Relaxed structures from a DFT study of the reaction Cl* + H* → HCl(g) (recombinative desorption) at the two atoms of one dimer (Ge-Cl and Ge-H) on otherwise clean Ge(001)-2×1

They can include metastable forms and reference structures, such as a clean host or a free molecule. Learned potentials proposed many of the starting structures, and made any amorphous part.

A slab (ClGe112H33), relaxed in r2SCAN+rVV10 with the first 64 atoms held:
146
Lattice="16.001 0 0 0 16.001 0 0 0 25" pbc="T T F"
H 2 0.829 6
H 6 0.829 6
H 10.001 0.829 6
H 14.001 0.829 6
H 2 3.171 6
H 6 3.171 6
H 10.001 3.171 6
H 14.001 3.171 6
H 2 4.829 6
H 6 4.829 6
H 10.001 4.829 6
H 14.001 4.829 6
H 2 7.171 6
H 6 7.171 6
H 10.001 7.171 6
H 14.001 7.171 6
H 2 8.83 6
H 6 8.83 6
H 10.001 8.83 6
H 14.001 8.83 6
H 2 11.172 6
H 6 11.172 6
H 10.001 11.172 6
H 14.001 11.172 6
H 2 12.83 6
H 6 12.83 6
H 10.001 12.83 6
H 14.001 12.83 6
H 2 15.172 6
H 6 15.172 6
H 10.001 15.172 6
H 14.001 15.172 6
Ge 2 2 7
Ge 6 2 7
Ge 10.001 2 7
Ge 14.001 2 7
Ge 2 6 7
Ge 6 6 7
Ge 10.001 6 7
Ge 14.001 6 7
Ge 2 10.001 7
Ge 6 10.001 7
Ge 10.001 10.001 7
Ge 14.001 10.001 7
Ge 2 14.001 7
Ge 6 14.001 7
Ge 10.001 14.001 7
Ge 14.001 14.001 7
Ge 0 2 8.414
Ge 4 2 8.414
Ge 8.001 2 8.414
Ge 12.001 2 8.414
Ge 0 6 8.414
Ge 4 6 8.414
Ge 8.001 6 8.414
Ge 12.001 6 8.414
Ge 0 10.001 8.414
Ge 4 10.001 8.414
Ge 8.001 10.001 8.414
Ge 12.001 10.001 8.414
Ge 0 14.001 8.414
Ge 4 14.001 8.414
Ge 8.001 14.001 8.414
Ge 12.001 14.001 8.414
Ge 4.014 0 9.827
Ge 7.939 0 9.826
Ge 12.011 0 9.828
Ge 15.937 0 9.823
Ge 4.056 3.999 9.821
Ge 7.986 3.998 9.821
Ge 12.06 3.999 9.824
Ge 15.983 4.001 9.825
Ge 4.01 8 9.825
Ge 7.952 8.001 9.822
Ge 12.023 8 9.821
Ge 15.937 8.001 9.825
Ge 4.056 12.002 9.82
Ge 7.987 12.003 9.822
Ge 12.06 12.002 9.825
Ge 15.983 12.001 9.825
Ge 1.967 0.001 11.145
Ge 2.028 4.002 11.145
Ge 10.025 4.003 11.143
Ge 1.967 8.001 11.148
Ge 9.983 8.001 11.143
Ge 2.028 12.002 11.145
Ge 10.026 12 11.145
Ge 9.966 0 11.156
Ge 5.974 0 11.333
Ge 13.971 0 11.33
Ge 6.026 3.99 11.318
Ge 14.028 4.005 11.332
Ge 5.981 8 11.316
Ge 13.974 8.001 11.337
Ge 6.026 12.009 11.318
Ge 14.028 11.996 11.332
Ge 1.999 2.002 12.533
Ge 10.006 2.007 12.54
Ge 1.999 6 12.538
Ge 10.043 5.997 12.516
Ge 2 10.003 12.535
Ge 10.043 10.005 12.516
Ge 2 14.001 12.535
Ge 10.005 13.996 12.544
Ge 5.999 2.001 12.796
Ge 14.004 2.001 12.789
Ge 5.977 5.995 12.766
Ge 13.989 5.997 12.799
Ge 5.976 10.004 12.767
Ge 13.989 10.004 12.802
Ge 5.999 13.999 12.794
Ge 14.004 13.999 12.788
Ge 0.088 1.871 14.13
Ge 8.088 1.856 14.137
Ge 3.91 2.13 14.13
Ge 11.921 2.13 14.134
Ge 3.911 5.868 14.135
Ge 11.892 5.904 14.124
Ge 8.089 5.998 14.056
Ge 0.082 6.128 14.127
Ge 0.084 9.869 14.126
Ge 8.088 10 14.056
Ge 3.909 10.132 14.133
Ge 11.891 10.098 14.124
Ge 3.912 13.87 14.131
Ge 11.923 13.871 14.137
Ge 0.087 14.126 14.13
Ge 8.086 14.142 14.138
Ge 3.013 -0.001 14.917
Ge 11.019 -0.001 14.917
Ge 9.052 3.942 14.944
Ge 0.987 4.001 14.916
Ge 3.016 7.999 14.92
Ge 0.985 11.996 14.918
Ge 9.053 12.055 14.944
Ge 8.86 7.999 15.264
Ge 11.362 8.001 15.294
Ge 8.629 -0.001 15.749
Ge 3.379 3.997 15.749
Ge 11.436 4.017 15.744
Ge 0.623 7.998 15.74
Ge 3.378 12.002 15.749
Ge 11.435 11.983 15.745
Ge 0.622 15.999 15.742
H 11.761 8.002 16.779
Cl 8.034 7.999 17.295

A slab (ClGe112H33), relaxed in r2SCAN+rVV10 with the first 64 atoms held:
146
Lattice="16.001 0 0 0 16.001 0 0 0 25" pbc="T T F"
H 2 0.829 6
H 6 0.829 6
H 10.001 0.829 6
H 14.001 0.829 6
H 2 3.171 6
H 6 3.171 6
H 10.001 3.171 6
H 14.001 3.171 6
H 2 4.829 6
H 6 4.829 6
H 10.001 4.829 6
H 14.001 4.829 6
H 2 7.171 6
H 6 7.171 6
H 10.001 7.171 6
H 14.001 7.171 6
H 2 8.83 6
H 6 8.83 6
H 10.001 8.83 6
H 14.001 8.83 6
H 2 11.172 6
H 6 11.172 6
H 10.001 11.172 6
H 14.001 11.172 6
H 2 12.83 6
H 6 12.83 6
H 10.001 12.83 6
H 14.001 12.83 6
H 2 15.172 6
H 6 15.172 6
H 10.001 15.172 6
H 14.001 15.172 6
Ge 2 2 7
Ge 6 2 7
Ge 10.001 2 7
Ge 14.001 2 7
Ge 2 6 7
Ge 6 6 7
Ge 10.001 6 7
Ge 14.001 6 7
Ge 2 10.001 7
Ge 6 10.001 7
Ge 10.001 10.001 7
Ge 14.001 10.001 7
Ge 2 14.001 7
Ge 6 14.001 7
Ge 10.001 14.001 7
Ge 14.001 14.001 7
Ge 0 2 8.414
Ge 4 2 8.414
Ge 8.001 2 8.414
Ge 12.001 2 8.414
Ge 0 6 8.414
Ge 4 6 8.414
Ge 8.001 6 8.414
Ge 12.001 6 8.414
Ge 0 10.001 8.414
Ge 4 10.001 8.414
Ge 8.001 10.001 8.414
Ge 12.001 10.001 8.414
Ge 0 14.001 8.414
Ge 4 14.001 8.414
Ge 8.001 14.001 8.414
Ge 12.001 14.001 8.414
Ge 4.065 0 9.823
Ge 7.99 0 9.828
Ge 12.063 0 9.825
Ge 15.987 0 9.827
Ge 4.015 3.999 9.824
Ge 7.939 4 9.824
Ge 12.014 3.997 9.821
Ge 15.942 3.999 9.821
Ge 4.065 8 9.826
Ge 7.979 8.001 9.822
Ge 12.05 8 9.823
Ge 15.989 8.001 9.825
Ge 4.015 12.001 9.824
Ge 7.94 12.002 9.824
Ge 12.015 12.003 9.82
Ge 15.942 12.002 9.821
Ge 2.033 0.001 11.144
Ge 1.969 4.001 11.144
Ge 9.974 4 11.142
Ge 2.033 8.002 11.148
Ge 10.02 8 11.145
Ge 1.969 12 11.145
Ge 9.976 11.998 11.141
Ge 10.036 -0.001 11.155
Ge 6.031 0 11.331
Ge 14.028 0 11.333
Ge 5.97 4.003 11.33
Ge 13.973 3.994 11.32
Ge 6.028 8.001 11.337
Ge 14.021 8.001 11.319
Ge 5.971 11.999 11.33
Ge 13.972 12.008 11.32
Ge 1.999 2.001 12.533
Ge 9.994 2.004 12.543
Ge 2 6 12.536
Ge 9.962 5.993 12.516
Ge 2.001 10.003 12.538
Ge 9.962 10.006 12.516
Ge 1.999 14.002 12.532
Ge 9.993 13.993 12.538
Ge 5.996 2.002 12.789
Ge 14 2.002 12.794
Ge 6.007 5.995 12.798
Ge 14.017 5.997 12.773
Ge 6.007 10.006 12.796
Ge 14.017 10.005 12.772
Ge 5.997 14 12.79
Ge 14 14 12.795
Ge 3.911 1.874 14.128
Ge 11.913 1.863 14.137
Ge 0.087 2.129 14.129
Ge 8.076 2.134 14.137
Ge 0.088 5.869 14.133
Ge 8.105 5.878 14.114
Ge 11.906 6.022 14.067
Ge 3.916 6.133 14.129
Ge 3.918 9.871 14.131
Ge 11.906 9.983 14.067
Ge 0.087 10.129 14.134
Ge 8.103 10.127 14.114
Ge 0.088 13.869 14.129
Ge 8.08 13.87 14.134
Ge 3.911 14.13 14.128
Ge 11.911 14.143 14.136
Ge 8.979 0.003 14.915
Ge 3.014 4.005 14.916
Ge 10.953 3.953 14.945
Ge 0.989 7.999 14.916
Ge 3.015 11.999 14.917
Ge 10.952 12.053 14.944
Ge 0.987 15.999 14.913
Ge 8.679 8.002 15.224
Ge 11.183 8.003 15.324
Ge 3.377 0.001 15.741
Ge 11.37 0.002 15.747
Ge 0.621 3.997 15.747
Ge 3.38 8.002 15.748
Ge 0.621 12.001 15.747
Ge 8.568 4.015 15.757
Ge 8.568 11.99 15.757
H 11.719 8.002 16.763
Cl 7.987 8.001 17.307

A slab (Ge112H32), relaxed in r2SCAN+rVV10 with the first 64 atoms held:
144
Lattice="16.001 0 0 0 16.001 0 0 0 25" pbc="T T F"
H 2 0.829 6
H 6 0.829 6
H 10.001 0.829 6
H 14.001 0.829 6
H 2 3.171 6
H 6 3.171 6
H 10.001 3.171 6
H 14.001 3.171 6
H 2 4.829 6
H 6 4.829 6
H 10.001 4.829 6
H 14.001 4.829 6
H 2 7.171 6
H 6 7.171 6
H 10.001 7.171 6
H 14.001 7.171 6
H 2 8.83 6
H 6 8.83 6
H 10.001 8.83 6
H 14.001 8.83 6
H 2 11.172 6
H 6 11.172 6
H 10.001 11.172 6
H 14.001 11.172 6
H 2 12.83 6
H 6 12.83 6
H 10.001 12.83 6
H 14.001 12.83 6
H 2 15.172 6
H 6 15.172 6
H 10.001 15.172 6
H 14.001 15.172 6
Ge 2 2 7
Ge 6 2 7
Ge 10.001 2 7
Ge 14.001 2 7
Ge 2 6 7
Ge 6 6 7
Ge 10.001 6 7
Ge 14.001 6 7
Ge 2 10.001 7
Ge 6 10.001 7
Ge 10.001 10.001 7
Ge 14.001 10.001 7
Ge 2 14.001 7
Ge 6 14.001 7
Ge 10.001 14.001 7
Ge 14.001 14.001 7
Ge 0 2 8.414
Ge 4 2 8.414
Ge 8.001 2 8.414
Ge 12.001 2 8.414
Ge 0 6 8.414
Ge 4 6 8.414
Ge 8.001 6 8.414
Ge 12.001 6 8.414
Ge 0 10.001 8.414
Ge 4 10.001 8.414
Ge 8.001 10.001 8.414
Ge 12.001 10.001 8.414
Ge 0 14.001 8.414
Ge 4 14.001 8.414
Ge 8.001 14.001 8.414
Ge 12.001 14.001 8.414
Ge 4.065 0 9.823
Ge 7.988 0 9.825
Ge 12.066 0 9.823
Ge 15.989 0 9.825
Ge 4.012 4 9.824
Ge 7.935 4 9.823
Ge 12.013 4 9.825
Ge 15.936 4.001 9.823
Ge 4.065 8 9.823
Ge 7.988 8.001 9.825
Ge 12.066 8 9.823
Ge 15.989 8.001 9.825
Ge 4.012 12.001 9.825
Ge 7.935 12.001 9.823
Ge 12.013 12 9.825
Ge 15.936 12.001 9.823
Ge 2.034 0.003 11.144
Ge 10.035 -0.001 11.143
Ge 1.966 4.001 11.143
Ge 9.966 3.998 11.143
Ge 2.034 8.003 11.144
Ge 10.035 7.999 11.143
Ge 1.966 12.002 11.143
Ge 9.966 11.998 11.143
Ge 6.032 0 11.329
Ge 14.032 0 11.329
Ge 5.969 4.001 11.329
Ge 13.969 4 11.329
Ge 6.032 8 11.329
Ge 14.032 8 11.329
Ge 5.969 12.001 11.329
Ge 13.969 12.001 11.329
Ge 2 2.002 12.535
Ge 10.001 1.998 12.535
Ge 2 6.002 12.532
Ge 10 5.999 12.532
Ge 1.999 10.003 12.534
Ge 10 9.998 12.535
Ge 1.999 14.003 12.532
Ge 10.001 13.998 12.531
Ge 6 2 12.789
Ge 14.001 2 12.789
Ge 6 6.001 12.791
Ge 14.001 6 12.791
Ge 6 10.001 12.789
Ge 14.001 10.001 12.789
Ge 6 14.001 12.791
Ge 14.001 14.001 12.79
Ge 3.915 1.87 14.128
Ge 11.915 1.872 14.127
Ge 0.086 2.128 14.128
Ge 8.085 2.132 14.128
Ge 0.087 5.867 14.127
Ge 8.087 5.872 14.126
Ge 3.913 6.13 14.126
Ge 11.914 6.133 14.127
Ge 3.915 9.87 14.128
Ge 11.915 9.872 14.128
Ge 0.086 10.128 14.127
Ge 8.085 10.132 14.129
Ge 0.086 13.868 14.128
Ge 8.088 13.872 14.125
Ge 3.913 14.131 14.126
Ge 11.913 14.133 14.126
Ge 8.986 0.002 14.91
Ge 3.015 3.999 14.913
Ge 11.015 4.003 14.911
Ge 0.985 7.998 14.911
Ge 8.985 8.002 14.913
Ge 3.015 12 14.912
Ge 11.015 12.003 14.912
Ge 0.985 15.998 14.913
Ge 3.376 -0.001 15.741
Ge 11.376 0.002 15.74
Ge 0.624 3.998 15.742
Ge 8.624 4.002 15.741
Ge 3.376 7.999 15.74
Ge 11.376 8.002 15.741
Ge 0.623 11.998 15.742
Ge 8.624 12.003 15.741

A slab (Ge112H32), relaxed in r2SCAN+rVV10 with the first 64 atoms held:
144
Lattice="16.001 0 0 0 16.001 0 0 0 25" pbc="T T F"
H 2 0.829 6
H 6 0.829 6
H 10.001 0.829 6
H 14.001 0.829 6
H 2 3.171 6
H 6 3.171 6
H 10.001 3.171 6
H 14.001 3.171 6
H 2 4.829 6
H 6 4.829 6
H 10.001 4.829 6
H 14.001 4.829 6
H 2 7.171 6
H 6 7.171 6
H 10.001 7.171 6
H 14.001 7.171 6
H 2 8.83 6
H 6 8.83 6
H 10.001 8.83 6
H 14.001 8.83 6
H 2 11.172 6
H 6 11.172 6
H 10.001 11.172 6
H 14.001 11.172 6
H 2 12.83 6
H 6 12.83 6
H 10.001 12.83 6
H 14.001 12.83 6
H 2 15.172 6
H 6 15.172 6
H 10.001 15.172 6
H 14.001 15.172 6
Ge 2 2 7
Ge 6 2 7
Ge 10.001 2 7
Ge 14.001 2 7
Ge 2 6 7
Ge 6 6 7
Ge 10.001 6 7
Ge 14.001 6 7
Ge 2 10.001 7
Ge 6 10.001 7
Ge 10.001 10.001 7
Ge 14.001 10.001 7
Ge 2 14.001 7
Ge 6 14.001 7
Ge 10.001 14.001 7
Ge 14.001 14.001 7
Ge 0 2 8.414
Ge 4 2 8.414
Ge 8.001 2 8.414
Ge 12.001 2 8.414
Ge 0 6 8.414
Ge 4 6 8.414
Ge 8.001 6 8.414
Ge 12.001 6 8.414
Ge 0 10.001 8.414
Ge 4 10.001 8.414
Ge 8.001 10.001 8.414
Ge 12.001 10.001 8.414
Ge 0 14.001 8.414
Ge 4 14.001 8.414
Ge 8.001 14.001 8.414
Ge 12.001 14.001 8.414
Ge 4.012 0 9.825
Ge 7.935 0 9.823
Ge 12.013 -0.001 9.825
Ge 15.936 0 9.823
Ge 4.065 4 9.823
Ge 7.988 4 9.825
Ge 12.066 4 9.823
Ge 15.989 4.001 9.824
Ge 4.012 8 9.825
Ge 7.935 8 9.823
Ge 12.013 8 9.825
Ge 15.936 8.001 9.823
Ge 4.065 12.001 9.823
Ge 7.988 12.001 9.825
Ge 12.066 12.001 9.823
Ge 15.989 12.001 9.825
Ge 1.966 0.002 11.144
Ge 2.034 4.004 11.143
Ge 10.035 4 11.143
Ge 1.966 8.002 11.144
Ge 9.966 7.999 11.143
Ge 2.034 12.004 11.143
Ge 10.035 12 11.143
Ge 9.966 15.999 11.143
Ge 5.969 0 11.329
Ge 13.969 0 11.329
Ge 6.031 4 11.329
Ge 14.032 4 11.329
Ge 5.969 8.001 11.329
Ge 13.969 8 11.329
Ge 6.032 12 11.329
Ge 14.032 12 11.329
Ge 2 2.004 12.531
Ge 10 1.999 12.53
Ge 2 6.003 12.535
Ge 10.001 5.999 12.535
Ge 2 10.004 12.532
Ge 10 9.999 12.532
Ge 2 14.003 12.535
Ge 9.999 13.999 12.535
Ge 6 2 12.79
Ge 14 2 12.79
Ge 6 6 12.789
Ge 14.001 6 12.789
Ge 6 10 12.791
Ge 14.001 10 12.791
Ge 6 14.001 12.789
Ge 14 14 12.789
Ge 0.086 1.868 14.127
Ge 8.088 1.871 14.125
Ge 3.912 2.129 14.126
Ge 11.913 2.131 14.125
Ge 3.915 5.868 14.129
Ge 11.915 5.871 14.128
Ge 0.086 6.128 14.128
Ge 8.085 6.132 14.129
Ge 0.087 9.868 14.127
Ge 8.088 9.871 14.126
Ge 3.912 10.129 14.126
Ge 11.913 10.131 14.126
Ge 3.915 13.868 14.129
Ge 11.915 13.87 14.127
Ge 0.085 14.128 14.127
Ge 8.085 14.131 14.128
Ge 11.014 0 14.91
Ge 0.984 3.997 14.913
Ge 8.985 4.002 14.911
Ge 3.014 7.998 14.912
Ge 11.015 8.001 14.913
Ge 0.985 11.998 14.913
Ge 8.985 12.002 14.913
Ge 3.014 15.998 14.91
Ge 8.624 0.001 15.74
Ge 3.376 3.998 15.742
Ge 11.376 4 15.74
Ge 0.624 7.998 15.741
Ge 8.624 8.002 15.742
Ge 3.376 11.998 15.742
Ge 11.376 12.001 15.741
Ge 0.624 15.998 15.74
